Trigonal Ti3Fe8Al from first principles

Ti3Fe8Al was modelled from Ti3Mn8Al (P3m1; itself a constructed crystal) by replacing Mn by Fe.

We optimised the atoms and lattice with plane-wave r2SCAN in VASP, keeping the symmetry. For comparison we relaxed it with PBEsol (VASP) and the machine-learned potential MACE-MPA-0.

Computing times, on virtual CPUs of a shared Intel Xeon server
Method | k-points | One run
r2SCAN (VASP) | 9×9×5 | not given
r2SCAN (GPAW) | 9×9×5 | 16 min on 8 CPUs
PBEsol (VASP) | 9×9×5 | not given
MACE-MPA-0 | n/a | under 1 s on 1 CPU
One run is the wall time to compute the 12-atom cell from scratch, at fixed geometry with those k-points, plus any analysis of its bands, orbitals and charges, which differs between methods.

r2SCAN tends to overstate a metal's moments. The density of states is a broadened average over interpolated bands, and can be 20% or more from the value at the Fermi level itself. The spins were started parallel, and another order may lie lower.

The crystal is trigonal (P3m1). Its primitive cell in extended XYZ format, in Å:
12
Lattice="4.8126 0 0 -2.4063 4.1678 0 0 0 7.8184" pbc="T T T"
Al 0 2.779 6.863
Ti 0 0 7.79
Ti 0 0 2.965
Ti 0 2.779 3.964
Fe 2.406 1.389 3.428
Fe 2.406 1.389 7.336
Fe 1.182 2.096 1.477
Fe 0 4.143 1.477
Fe -1.182 2.096 1.477
Fe 3.622 0.688 5.395
Fe 2.406 2.793 5.395
Fe 1.191 0.688 5.395

At 0 K, MACE-MPA-0 finds no imaginary vibration in a supercell of 48 atoms.

Property | Method and value
Formation energy (eV/atom) | PBEsol gives −0.336, MACE-MPA-0 gives −0.277
Spin moment per atom (μB) | PBEsol gives 0.52
Volume per atom (Å³) | PBEsol gives 11.79, MACE-MPA-0 gives 12.60
Bulk modulus (GPa) | MACE-MPA-0 gives 118
Density of states within 0.4 eV of E_F (states/eV per atom) | PBEsol gives 1.18